Relaxed point defects in In3AlN4 (Cm)

Each is one defect in a periodic cell, named by the atoms that it adds and removes. Nearby atoms may have rearranged, and its site needn't be the most stable one. Unless it was free, the lattice is the bulk crystal's, which may come from another functional.

One interstitial Zn atom (Al8In24N32Zn), relaxed in r2SCAN with the lattice free:
65
Lattice="12.7154 0 0.0167 -9.9105 -6.8659 -5.3159 -9.9105 6.8659 -5.3159" pbc="T T T"
N -14.608 0.002 -10.119
N -5.219 0.002 -9.423
Al -5.045 -1.842 -8.405
Al -11.575 0.002 -8.416
Al -5.045 1.845 -8.405
Zn -6.84 0.002 -8.259
In -8.805 -1.767 -8.035
In -2.278 0.002 -8.023
In -8.805 1.771 -8.035
N -9.872 -3.489 -7.482
N -3.422 -1.741 -7.485
N -9.899 0.002 -7.484
N -3.422 1.744 -7.485
N -9.872 3.492 -7.482
N -12.983 -3.44 -7.155
N -6.591 -1.67 -7.167
N -6.591 1.673 -7.167
N -12.983 3.443 -7.155
N -13.008 0.002 -7.15
In -0.219 -5.139 -5.803
In -6.559 -3.423 -5.815
In -0.199 -1.719 -5.817
In -0.199 1.722 -5.817
In -6.559 3.426 -5.815
In -0.219 5.142 -5.803
In -6.53 0.002 -5.601
In -3.56 -5.144 -5.31
In 2.809 -3.445 -5.289
In -3.536 -1.725 -5.324
In 2.798 0.002 -5.301
In -3.536 1.728 -5.323
In 2.809 3.448 -5.289
In -3.56 5.148 -5.31
N 1.667 -5.158 -4.776
N -4.692 -3.421 -4.809
N 1.68 -1.727 -4.808
N 1.68 1.73 -4.808
N -4.692 3.424 -4.809
N 1.667 5.161 -4.776
N -4.625 0.002 -4.744
N -1.687 -1.716 -4.15
N -1.687 1.719 -4.15
N -1.688 -5.139 -4.12
N 4.693 -3.391 -4.121
N 4.641 0.002 -4.066
N 4.693 3.395 -4.121
N -1.688 5.142 -4.12
Al -1.631 0.002 -3.152
Al -1.64 -3.403 -3.106
Al 4.752 -1.705 -3.061
Al 4.752 1.708 -3.061
Al -1.64 3.406 -3.106
In -5.055 -3.399 -2.722
In 1.29 -1.724 -2.739
In 1.29 1.727 -2.739
In -5.055 3.402 -2.722
In 7.667 0.002 -2.645
N 0.086 0.002 -2.301
N 6.443 -1.706 -2.166
N 6.443 1.71 -2.166
N 3.278 -1.733 -1.825
N -3.034 0.002 -1.822
N 3.278 1.736 -1.825
In 3.358 0.002 -0.523
In -0.093 0.002 -0.218
